Relaxed structures from a DFT study of a vacancy of O next to a vacancy of O in In2O3 (Ia-3)

They can include metastable forms and reference structures, such as a clean host or a free molecule. Learned potentials proposed many of the starting structures, and made any amorphous part.

A periodic cell (In64O94, charge +2), relaxed in HSE06:
158
Lattice="0 -10.157 -10.157 0 -10.157 10.157 -10.157 0 10.157" pbc="T T T"
In -2.196 -10.157 -7.613
In -0.004 -7.637 -7.257
O -0.959 -11.583 -6.407
O -1.42 -8.804 -6.05
In -0.007 -10.159 -5.056
In -2.516 -12.348 -5.039
O -3.661 -8.804 -4.115
O -1.412 -13.889 -3.928
O -0.974 -6.497 -3.758
O -4.107 -11.57 -3.725
O -1.347 -11.103 -3.663
In 0.001 -12.695 -2.71
In -2.263 -15.322 -2.598
In -2.889 -10.142 -2.55
In -2.193 -5.074 -2.547
In -5.083 -12.675 -2.204
In -0.016 -7.616 -2.219
O -3.575 -14.209 -1.386
O -6.435 -11.129 -1.413
O -1.338 -9.194 -1.411
O -4.107 -8.729 -1.348
O -0.965 -3.664 -1.342
O -1.404 -16.462 -0.989
O -3.692 -11.471 -0.961
O -1.415 -6.431 -0.986
In -0.001 -20.307 -0.002
In -7.616 -12.355 0.003
In -5.107 -10.136 0.004
In -2.566 -7.942 -0.008
In -5.05 -5.099 0.004
In -2.541 -2.881 0.003
In -2.67 -12.943 0.11
In -0.065 -10.064 0.074
O -3.642 -16.568 0.951
O -1.429 -11.472 0.98
O -6.508 -8.819 0.983
O -3.649 -6.416 0.982
O -1.433 -1.333 0.965
O -0.976 -18.878 1.335
O -1.347 -14.23 1.259
O -4.138 -13.821 1.375
O -6.052 -11.581 1.362
O -8.821 -11.129 1.417
O -3.743 -9.182 1.422
O -1.004 -8.694 1.368
O -6.414 -6.054 1.422
O -1.336 -4.107 1.418
O -4.104 -3.655 1.362
In 0 -12.696 2.179
In -5.079 -7.618 2.202
In 0 -2.539 2.194
In -2.885 -15.236 2.531
In -7.287 -10.168 2.547
In -2.87 -5.068 2.547
In -2.225 -10.132 2.574
In -5.119 -12.7 2.922
In -5.038 -2.536 2.922
O -1.332 -16.173 3.615
O -4.101 -16.653 3.721
O -6.436 -14.267 3.677
O -9.198 -13.809 3.75
O -0.975 -11.583 3.713
O -3.748 -11.138 3.663
O -8.816 -9.203 3.682
O -6.05 -8.742 3.733
O -4.106 -6.494 3.732
O -1.341 -6.032 3.682
O -6.409 -4.098 3.663
O -3.721 -0.969 3.677
O -3.655 -13.892 4.1
O -6.54 -11.498 4.15
O -1.414 -8.817 4.107
O -8.743 -6.419 4.107
O -3.617 -3.738 4.15
In -5.078 -20.31 5.076
In -2.545 -17.421 5.067
In -10.15 -15.233 5.101
In -5.079 -15.24 5.076
In -0.002 -15.223 5.074
In -7.64 -13.044 5.117
In -2.542 -12.357 5.084
In -5.069 -10.159 5.069
In -7.607 -7.943 5.052
In -2.55 -7.293 5.052
In -5.088 -5.077 5.069
In -7.615 -2.878 5.084
O -6.496 -16.588 6.042
O -1.415 -13.886 6.047
O -3.652 -8.816 6.044
O -6.505 -6.42 6.044
O -8.745 -11.503 6.226
O -6.05 -13.823 6.432
O -4.119 -11.576 6.429
O -9.166 -8.709 6.412
O -0.992 -6.528 6.412
O -6.038 -3.66 6.429
O -6.424 -19.351 6.492
O -3.733 -16.199 6.492
O -8.81 -14.289 6.495
O -1.35 -11.124 6.5
O -6.383 -9.166 6.485
O -3.775 -6.071 6.485
O -8.806 -4.112 6.5
In -5.078 -17.775 7.26
In 0 -12.696 7.279
In -5.079 -7.618 7.269
In -7.267 -15.25 7.607
In -2.886 -10.151 7.613
In -7.895 -10.071 7.559
In -7.27 -5.085 7.613
In -10.14 -17.776 7.938
In -5.074 -12.717 7.953
O -8.819 -16.197 8.746
O -3.722 -14.263 8.744
O -1.358 -9.131 8.735
O -8.799 -6.104 8.735
O -6.05 -16.663 8.809
O -6.581 -11.184 8.77
O -4.119 -8.739 8.813
O -6.037 -6.497 8.813
O -9.192 -1.414 8.814
O -8.741 -18.961 9.171
O -6.465 -13.921 9.196
O -3.713 -11.499 9.184
O -8.753 -8.931 9.168
O -6.444 -3.736 9.184
In -7.591 -17.451 10.149
In -10.092 -15.328 10.232
In -5.083 -10.147 10.159
In -2.538 -7.952 10.158
In -7.618 -7.284 10.158
In -10.156 -5.086 10.155
In -5.074 -5.089 10.159
In -7.488 -12.449 10.267
O -8.728 -13.921 11.138
O -6.514 -8.825 11.108
O -8.724 -3.746 11.122
O -8.81 -11.162 11.415
O -9.154 -16.699 11.525
O -6.019 -11.572 11.531
O -9.18 -6.516 11.491
O -3.741 -9.177 11.578
O -6.416 -6.059 11.578
In -5.078 -7.618 12.353
In -7.932 -15.261 12.731
In -7.272 -10.156 12.688
In -7.961 -5.079 12.701
In -10.153 -7.599 13.057
O -8.825 -9.219 13.772
O -9.182 -13.809 13.87
O -6.056 -8.739 13.878
O -6.502 -11.5 14.256
O -8.737 -6.431 14.265
In -10.155 -10.17 15.23
In -7.612 -7.971 15.224
O -8.742 -11.506 16.204
O -9.183 -8.739 16.556
In -7.964 -10.161 17.767

A periodic cell (In64O94, charge +3, net moment 1 μB), relaxed in HSE06:
158
Lattice="0 -10.157 -10.157 0 -10.157 10.157 -10.157 0 10.157" pbc="T T T"
In -2.182 -10.144 -7.61
In 0.001 -7.612 -7.277
O -0.951 -11.573 -6.391
O -1.416 -8.803 -6.046
In -2.564 -12.337 -5.094
In -5.076 -10.153 -5.076
In -0.018 -10.131 -5.059
O -1.479 -13.932 -4.142
O -3.647 -8.81 -4.1
O -4.107 -11.575 -3.734
O -0.98 -6.503 -3.748
O -1.34 -11.132 -3.643
In -0.093 -12.787 -3.023
In -2.212 -15.254 -2.548
In -2.903 -10.158 -2.532
In -2.206 -5.076 -2.548
In -0.007 -17.79 -2.217
In -5.084 -12.696 -2.196
In -0.023 -7.623 -2.221
O -3.685 -14.242 -1.413
O -6.429 -11.136 -1.41
O -1.327 -9.21 -1.407
O -0.851 -13.676 -1.328
O -4.13 -8.71 -1.336
O -1.027 -3.67 -1.341
O -1.411 -16.535 -0.985
O -3.665 -11.482 -0.965
O -1.445 -6.431 -0.987
In -5.066 -15.223 0.003
In -2.536 -13.005 -0.002
In -7.628 -12.365 0
In -10.154 -10.154 -0.001
In -5.102 -10.166 0.011
In -2.566 -7.965 -0.011
In -4.977 -5.176 0.043
In -0.019 -5.099 0.006
In -2.553 -2.867 0.018
In -0.049 -10.016 0.13
O -3.644 -16.562 0.965
O -1.384 -11.461 0.957
O -6.507 -8.805 0.976
O -3.622 -6.445 1.006
O -1.44 -1.334 0.978
O -0.958 -18.883 1.341
O -4.141 -3.665 1.331
O -1.315 -14.237 1.386
O -4.089 -13.8 1.351
O -6.07 -11.583 1.371
O -8.826 -11.135 1.418
O -3.746 -9.198 1.417
O -1.021 -8.674 1.38
O -6.401 -6.046 1.399
O -1.361 -4.105 1.424
In -0.005 -12.7 2.187
In -5.076 -7.642 2.215
In -0.006 -2.537 2.194
In -2.869 -15.221 2.531
In -7.295 -10.17 2.544
In -2.223 -10.142 2.568
In -2.878 -5.075 2.563
In -5.092 -12.702 2.893
In -5.06 -2.55 2.927
O -1.336 -16.19 3.642
O -1.349 -6.065 3.647
O -4.093 -16.649 3.735
O -6.427 -14.263 3.715
O -9.186 -13.804 3.738
O -0.97 -11.576 3.71
O -3.747 -11.137 3.651
O -8.816 -9.201 3.687
O -6.059 -8.748 3.735
O -4.114 -6.502 3.739
O -6.42 -4.11 3.663
O -3.729 -0.961 3.658
O -3.666 -13.888 4.119
O -1.414 -8.821 4.116
O -8.738 -6.424 4.1
O -3.657 -3.738 4.105
O -6.537 -11.5 4.165
In -0.024 -5.111 5.026
In -2.538 -17.424 5.068
In -5.059 -15.243 5.073
In -0.002 -15.23 5.071
In -7.631 -13.043 5.099
In -2.52 -12.358 5.061
In -5.057 -10.142 5.051
In -7.605 -7.94 5.057
In -2.543 -7.281 5.075
In -5.086 -5.083 5.086
In -7.618 -2.884 5.086
O -6.482 -16.624 5.992
O -1.424 -13.894 6.05
O -3.65 -8.809 6.048
O -6.502 -6.428 6.055
O -8.753 -11.537 6.292
O -8.85 -14.304 6.437
O -4.094 -11.564 6.386
O -9.159 -8.73 6.421
O -0.975 -6.502 6.416
O -6.052 -3.661 6.426
O -6.417 -19.344 6.5
O -3.745 -16.193 6.509
O -1.346 -11.133 6.494
O -6.363 -9.177 6.504
O -3.74 -6.049 6.497
O -8.822 -4.119 6.503
O -6.12 -13.864 6.573
In -5.068 -17.777 7.263
In -0.007 -12.703 7.282
In -5.057 -7.591 7.281
In -7.36 -15.389 7.46
In -7.866 -10.073 7.565
In -2.859 -10.125 7.597
In -7.281 -5.086 7.622
In -5.006 -12.656 7.88
O -8.814 -16.206 8.717
O -3.841 -14.244 8.745
O -6.59 -11.367 8.727
O -1.347 -9.163 8.741
O -8.82 -6.124 8.736
O -6.066 -16.52 8.789
O -4.11 -8.74 8.814
O -6.048 -6.498 8.821
O -9.2 -1.426 8.815
O -8.735 -18.96 9.17
O -3.695 -11.485 9.167
O -8.729 -8.974 9.175
O -6.49 -3.743 9.189
In -10.147 -15.234 10.142
In -7.627 -17.432 10.163
In -5.023 -10.125 10.182
In -2.52 -7.937 10.165
In -7.605 -7.277 10.158
In -7.456 -12.416 10.341
O -8.645 -13.922 11.076
O -6.495 -8.83 11.094
O -8.75 -3.756 11.122
O -8.787 -11.152 11.43
O -9.175 -16.639 11.494
O -5.97 -11.547 11.527
O -9.18 -6.529 11.486
O -3.719 -9.16 11.59
O -6.413 -6.048 11.587
In -5.064 -7.597 12.355
In -7.941 -15.261 12.717
In -7.251 -10.137 12.695
In -7.954 -5.078 12.694
In -10.152 -7.609 13.057
O -8.824 -9.224 13.764
O -9.176 -13.812 13.857
O -6.043 -8.737 13.875
O -6.504 -11.499 14.249
O -8.727 -6.437 14.253
In -10.155 -10.17 15.235
In -7.621 -8.006 15.205
O -8.74 -11.509 16.206
O -9.179 -8.741 16.556
In -7.961 -10.168 17.773

A periodic cell (In64O94, charge +4), relaxed in HSE06:
158
Lattice="0 -10.157 -10.157 0 -10.157 10.157 -10.157 0 10.157" pbc="T T T"
In -2.165 -10.14 -7.602
O -0.953 -11.575 -6.396
O -1.408 -8.796 -6.049
In -2.571 -12.335 -5.1
In -5.071 -10.15 -5.078
In -0.021 -10.129 -5.066
O -1.491 -13.937 -4.147
O -3.641 -8.808 -4.104
O -0.975 -6.502 -3.757
O -4.111 -11.575 -3.741
O -1.347 -11.128 -3.651
In -0.108 -12.787 -3.047
In -2.217 -15.258 -2.554
In -2.201 -5.076 -2.557
In -2.907 -10.157 -2.537
In -0.008 -17.791 -2.218
In -5.085 -12.696 -2.2
In -0.027 -7.626 -2.232
O -3.674 -14.236 -1.415
O -6.43 -11.14 -1.41
O -1.325 -9.205 -1.411
O -0.822 -13.644 -1.323
O -4.136 -8.702 -1.336
O -1.045 -3.67 -1.343
O -1.399 -16.519 -0.988
O -3.664 -11.476 -0.971
O -1.451 -6.431 -0.994
In -5.061 -15.218 0.002
In -2.529 -12.996 -0.01
In -7.631 -12.371 -0.001
In -10.151 -10.155 -0.003
In -5.107 -10.168 0.01
In -2.565 -7.972 -0.014
In -4.933 -5.229 0.041
In -0.027 -5.108 0.005
In -2.568 -2.868 0.02
In -0.069 -10.002 0.14
O -3.635 -16.548 0.964
O -1.387 -11.454 0.962
O -6.511 -8.804 0.981
O -3.597 -6.463 1.027
O -1.457 -1.329 0.968
O -0.941 -18.877 1.339
O -4.072 -13.793 1.35
O -4.167 -3.675 1.317
O -1.285 -14.227 1.377
O -6.076 -11.587 1.371
O -8.833 -11.142 1.417
O -3.752 -9.204 1.415
O -1.032 -8.666 1.388
O -6.383 -6.049 1.387
O -1.374 -4.104 1.421
In -0.03 -12.688 2.21
In -5.076 -7.655 2.226
In -0.012 -2.541 2.187
In -2.856 -15.21 2.527
In -7.301 -10.176 2.545
In -2.234 -10.133 2.578
In -2.878 -5.077 2.572
In -5.09 -12.7 2.89
In -10.146 -7.601 2.874
In -5.058 -2.554 2.927
O -1.327 -16.182 3.634
O -1.352 -6.067 3.649
O -3.732 -0.961 3.646
O -4.079 -16.639 3.736
O -6.425 -14.265 3.715
O -9.191 -13.807 3.732
O -0.981 -11.568 3.723
O -3.752 -11.135 3.656
O -8.816 -9.198 3.686
O -6.065 -8.752 3.748
O -4.119 -6.505 3.744
O -6.418 -4.108 3.661
O -3.663 -13.882 4.118
O -1.417 -8.819 4.123
O -8.727 -6.419 4.092
O -3.659 -3.74 4.1
O -6.539 -11.503 4.169
In -0.03 -5.112 5.019
In -2.53 -17.421 5.064
In -5.05 -15.24 5.066
In -7.636 -13.047 5.089
In -2.52 -12.355 5.064
In -0.004 -10.165 5.089
In -5.061 -10.142 5.053
In -7.609 -7.943 5.061
In -2.548 -7.283 5.08
In -5.089 -5.089 5.089
In -7.616 -2.881 5.084
O -6.466 -16.637 5.973
O -1.418 -13.893 6.044
O -3.657 -8.809 6.056
O -6.504 -6.442 6.062
O -8.77 -11.542 6.27
O -8.855 -14.304 6.43
O -4.092 -11.56 6.385
O -9.156 -8.736 6.423
O -0.976 -6.502 6.415
O -6.053 -3.666 6.423
O -6.415 -19.345 6.498
O -3.741 -16.188 6.509
O -1.351 -11.132 6.505
O -6.357 -9.208 6.537
O -3.746 -6.054 6.501
O -8.821 -4.121 6.495
O -6.128 -13.885 6.581
In -5.06 -17.778 7.255
In -0.008 -12.703 7.282
In -5.061 -7.597 7.291
In -7.377 -15.427 7.412
In -7.879 -10.104 7.552
In -2.861 -10.117 7.601
In -7.283 -5.092 7.621
In -5 -12.666 7.849
O -8.807 -16.205 8.705
O -3.869 -14.243 8.747
O -6.726 -11.588 8.668
O -1.35 -9.157 8.747
O -8.822 -6.148 8.733
O -6.068 -16.494 8.779
O -4.102 -8.738 8.832
O -6.048 -6.5 8.827
O -9.2 -1.428 8.813
O -8.733 -18.956 9.169
O -3.745 -11.487 9.167
O -8.711 -9.035 9.183
O -6.488 -3.747 9.186
In -10.129 -15.216 10.123
In -7.623 -17.431 10.16
In -4.961 -10.097 10.239
In -2.498 -7.915 10.173
In -7.6 -7.284 10.157
In -7.508 -12.316 10.406
O -8.552 -13.925 10.999
O -6.485 -8.839 11.092
O -8.76 -3.765 11.115
O -9.166 -16.609 11.486
O -5.959 -11.529 11.515
O -8.824 -11.124 11.495
O -9.177 -6.54 11.481
O -3.694 -9.128 11.621
O -6.41 -6.05 11.587
In -5.057 -7.572 12.366
In -7.922 -15.26 12.706
In -7.244 -10.11 12.721
In -7.956 -5.08 12.691
In -10.154 -7.606 13.062
O -9.164 -13.811 13.824
O -8.826 -9.215 13.776
O -6.035 -8.725 13.877
O -6.503 -11.496 14.236
O -8.726 -6.434 14.256
In -10.152 -15.229 15.219
In -7.625 -8.008 15.206
O -8.742 -11.51 16.201
O -9.177 -8.74 16.562
In -7.958 -10.17 17.773

A periodic cell (In64O94, charge +2), relaxed in HSE06:
158
Lattice="0 -10.157 -10.157 0 -10.157 10.157 -10.157 0 10.157" pbc="T T T"
In -2.191 -10.146 -7.614
In -0.009 -7.621 -7.271
O -0.947 -11.571 -6.387
O -1.419 -8.808 -6.039
In -2.56 -12.337 -5.089
In -0.013 -10.133 -5.05
O -1.47 -13.931 -4.141
O -3.652 -8.811 -4.098
O -4.103 -11.573 -3.729
O -0.985 -6.503 -3.739
O -1.334 -11.136 -3.636
In -0.08 -12.792 -3.013
In -2.207 -15.251 -2.545
In -2.897 -10.156 -2.527
In -2.215 -5.073 -2.538
In -0.001 -17.786 -2.218
In -5.082 -12.694 -2.194
In -0.023 -7.624 -2.212
O -3.689 -14.245 -1.413
O -6.428 -11.132 -1.412
O -1.323 -9.217 -1.398
O -0.863 -13.687 -1.331
O -4.122 -8.718 -1.338
O -1.007 -3.668 -1.339
O -1.419 -16.54 -0.984
O -3.666 -11.487 -0.96
O -1.437 -6.431 -0.981
In 0.001 -20.309 -0.001
In -5.069 -15.225 0.004
In 0 -15.245 0.006
In -2.538 -13.009 0.005
In -7.625 -12.358 0
In -5.096 -10.161 0.01
In -2.571 -7.949 -0.007
In -5.057 -5.087 0.041
In -0.011 -5.09 0.004
In -2.545 -2.866 0.011
In -0.019 -10.033 0.132
O -3.651 -16.567 0.968
O -1.383 -11.461 0.955
O -6.506 -8.81 0.967
O -3.663 -6.414 0.972
O -1.429 -1.337 0.984
O -0.972 -18.891 1.343
O -1.348 -14.241 1.39
O -4.106 -13.8 1.35
O -6.066 -11.579 1.369
O -8.822 -11.129 1.419
O -3.739 -9.185 1.419
O -1.01 -8.679 1.371
O -6.426 -6.052 1.418
O -1.346 -4.106 1.424
O -4.107 -3.646 1.351
In -5.082 -7.622 2.197
In -0.002 -2.535 2.197
In -2.882 -15.224 2.535
In -7.29 -10.163 2.541
In -2.882 -5.074 2.545
In -2.215 -10.147 2.558
In -5.094 -12.702 2.894
In -5.058 -2.541 2.927
O -1.346 -16.195 3.65
O -3.745 -11.137 3.649
O -1.347 -6.061 3.642
O -4.107 -16.653 3.737
O -6.429 -14.261 3.706
O -9.184 -13.802 3.743
O -0.964 -11.581 3.699
O -8.815 -9.204 3.69
O -6.053 -8.744 3.722
O -4.108 -6.499 3.731
O -6.422 -4.111 3.661
O -3.723 -0.956 3.669
O -3.671 -13.889 4.12
O -1.412 -8.82 4.109
O -8.751 -6.426 4.109
O -3.654 -3.735 4.111
O -6.538 -11.495 4.161
In -0.016 -5.113 5.029
In -2.546 -17.424 5.074
In -5.071 -15.242 5.081
In -0.011 -15.227 5.081
In -7.624 -13.042 5.106
In -2.524 -12.358 5.063
In -5.054 -10.14 5.05
In -7.6 -7.936 5.05
In -2.54 -7.278 5.067
In -5.083 -5.075 5.078
In -7.62 -2.885 5.086
O -6.501 -16.608 6.015
O -3.643 -8.808 6.041
O -6.5 -6.414 6.048
O -1.43 -13.893 6.056
O -8.743 -11.531 6.309
O -8.843 -14.304 6.441
O -4.103 -11.566 6.394
O -9.157 -8.727 6.422
O -0.973 -6.501 6.413
O -6.05 -3.656 6.427
O -6.419 -19.343 6.499
O -3.749 -16.198 6.509
O -6.103 -13.849 6.544
O -1.345 -11.131 6.485
O -6.365 -9.148 6.473
O -3.735 -6.043 6.491
O -8.823 -4.117 6.514
In -5.079 -17.773 7.272
In -0.007 -12.701 7.281
In -5.052 -7.585 7.272
In -7.335 -15.336 7.522
In -2.863 -10.132 7.598
In -7.847 -10.05 7.576
In -7.278 -5.081 7.62
In -5.035 -12.646 7.915
O -8.822 -16.206 8.725
O -3.812 -14.237 8.74
O -6.519 -11.216 8.732
O -1.343 -9.164 8.735
O -8.817 -6.11 8.736
O -6.068 -16.554 8.8
O -4.106 -8.727 8.804
O -6.047 -6.493 8.815
O -9.198 -1.424 8.816
O -8.736 -18.965 9.165
O -3.668 -11.477 9.169
O -8.739 -8.935 9.17
O -6.49 -3.739 9.189
In -7.631 -17.434 10.164
In -5.059 -10.128 10.152
In -2.532 -7.945 10.16
In -7.608 -7.269 10.156
In -7.312 -12.621 10.263
O -8.725 -13.948 11.147
O -6.503 -8.814 11.097
O -8.741 -3.747 11.126
O -8.739 -11.212 11.342
O -9.189 -16.677 11.498
O -5.964 -11.553 11.53
O -9.18 -6.519 11.486
O -3.732 -9.17 11.578
O -6.415 -6.043 11.585
In -10.134 -12.703 12.322
In -5.073 -7.609 12.352
In -7.964 -15.261 12.726
In -7.266 -10.174 12.651
In -7.953 -5.074 12.693
In -10.149 -7.612 13.05
O -8.823 -9.239 13.743
O -9.187 -13.807 13.893
O -6.055 -8.75 13.868
O -8.727 -6.442 14.247
O -6.506 -11.501 14.255
In -10.151 -10.175 15.223
In -5.083 -10.152 15.235
In -7.615 -8.002 15.2
O -8.74 -11.507 16.209
O -9.18 -8.74 16.545
In -7.963 -10.165 17.77

A periodic cell (In64O94, charge +3, net moment 1 μB), relaxed in HSE06:
158
Lattice="0 -10.157 -10.157 0 -10.157 10.157 -10.157 0 10.157" pbc="T T T"
In -2.197 -10.154 -7.614
In -0.006 -7.636 -7.249
O -0.956 -11.583 -6.381
O -1.424 -8.803 -6.044
In -2.544 -12.34 -5.055
In -0.004 -10.129 -5.067
O -3.651 -8.809 -4.107
O -1.445 -13.905 -3.933
O -0.975 -6.497 -3.759
O -4.091 -11.565 -3.719
O -1.325 -11.116 -3.643
In 0 -12.696 -2.945
In -2.285 -15.352 -2.588
In -2.893 -10.136 -2.534
In -2.193 -5.072 -2.545
In -5.084 -12.675 -2.205
In -0.018 -7.608 -2.218
O -3.557 -14.201 -1.38
O -6.433 -11.13 -1.413
O -1.328 -9.205 -1.404
O -4.107 -8.727 -1.343
O -0.966 -3.664 -1.337
O -1.407 -16.469 -0.985
O -3.693 -11.47 -0.958
O -1.416 -6.434 -0.984
In -7.615 -12.357 0.007
In -10.156 -10.151 0.003
In -5.112 -10.135 0.006
In -2.573 -7.938 -0.008
In -5.045 -5.101 0.006
In -0.001 -5.085 0.003
In -2.541 -2.878 0.007
In -2.708 -12.933 0.145
In -0.05 -10.014 0.113
O -1.406 -11.474 0.945
O -3.642 -16.569 0.953
O -6.506 -8.819 0.986
O -3.651 -6.417 0.986
O -1.433 -1.333 0.979
O -1.356 -14.229 1.241
O -0.975 -18.875 1.339
O -4.152 -13.831 1.387
O -6.051 -11.583 1.363
O -8.822 -11.131 1.427
O -3.742 -9.186 1.422
O -1.018 -8.679 1.383
O -6.415 -6.05 1.422
O -1.334 -4.105 1.427
O -4.105 -3.653 1.364
In 0 -12.696 2.168
In -5.079 -7.618 2.204
In 0 -2.539 2.205
In -2.892 -15.243 2.537
In -7.285 -10.167 2.546
In -2.872 -5.069 2.546
In -2.228 -10.13 2.577
In -5.12 -12.698 2.927
In -5.036 -2.537 2.927
O -1.331 -16.171 3.611
O -4.101 -16.658 3.727
O -6.435 -14.272 3.678
O -0.978 -11.583 3.696
O -3.746 -11.142 3.662
O -8.813 -9.198 3.684
O -6.049 -8.743 3.733
O -4.108 -6.492 3.733
O -1.344 -6.038 3.683
O -6.411 -4.093 3.662
O -3.721 -0.964 3.678
O -9.2 -13.81 3.776
O -3.659 -13.895 4.104
O -6.537 -11.496 4.15
O -1.412 -8.82 4.112
O -8.745 -6.416 4.112
O -3.62 -3.74 4.15
In -7.6 -7.935 5.047
In -2.557 -7.301 5.047
In -5.078 -20.304 5.081
In -2.546 -17.418 5.074
In -5.079 -15.246 5.081
In -0.001 -15.22 5.073
In -7.613 -13.053 5.102
In -2.542 -12.361 5.085
In -5.062 -10.157 5.067
In -5.094 -5.079 5.067
In -7.615 -2.875 5.084
O -1.413 -13.888 6.048
O -3.65 -8.82 6.047
O -6.507 -6.416 6.047
O -6.506 -16.583 6.05
O -8.712 -11.488 6.223
O -6.067 -13.828 6.438
O -4.123 -11.58 6.428
O -9.163 -8.711 6.417
O -0.994 -6.525 6.417
O -6.034 -3.657 6.429
O -6.42 -19.35 6.498
O -3.737 -16.2 6.498
O -8.832 -14.277 6.514
O -1.352 -11.128 6.495
O -6.375 -9.159 6.48
O -3.782 -6.077 6.48
O -8.805 -4.109 6.495
In -5.079 -17.775 7.264
In 0 -12.696 7.282
In -5.078 -7.618 7.271
In -7.264 -15.257 7.623
In -2.885 -10.154 7.613
In -7.872 -10.041 7.569
In -7.272 -5.082 7.613
In -10.139 -17.784 7.939
In -5.073 -12.718 7.952
O -3.724 -14.262 8.745
O -1.357 -9.134 8.739
O -8.8 -6.101 8.738
O -6.05 -16.665 8.814
O -8.829 -16.187 8.752
O -6.6 -11.191 8.777
O -4.12 -8.74 8.813
O -6.037 -6.496 8.813
O -9.19 -1.415 8.819
O -8.74 -18.959 9.173
O -6.464 -13.922 9.199
O -3.718 -11.498 9.186
O -8.75 -8.924 9.172
O -6.439 -3.737 9.187
In -7.584 -17.455 10.15
In -5.08 -10.141 10.16
In -2.543 -7.96 10.162
In -7.614 -7.276 10.162
In -5.077 -5.095 10.16
In -10.107 -15.378 10.27
In -7.449 -12.459 10.302
O -8.75 -13.919 11.102
O -6.514 -8.824 11.11
O -8.724 -3.746 11.136
O -8.801 -11.163 11.397
O -9.139 -16.713 11.54
O -6.005 -11.562 11.544
O -9.181 -6.518 11.496
O -3.742 -9.177 11.582
O -6.415 -6.06 11.582
In -5.078 -7.618 12.357
In -7.929 -15.262 12.734
In -7.265 -10.149 12.694
In -7.959 -5.082 12.7
In -10.151 -7.599 13.065
O -8.826 -9.221 13.768
O -9.179 -13.81 13.853
O -6.055 -8.735 13.884
O -6.498 -11.497 14.261
O -8.733 -6.432 14.269
In -10.155 -10.173 15.23
In -7.611 -7.975 15.23
In -10.152 -5.107 15.247
O -8.744 -11.505 16.204
O -9.182 -8.739 16.555
In -7.964 -10.164 17.769
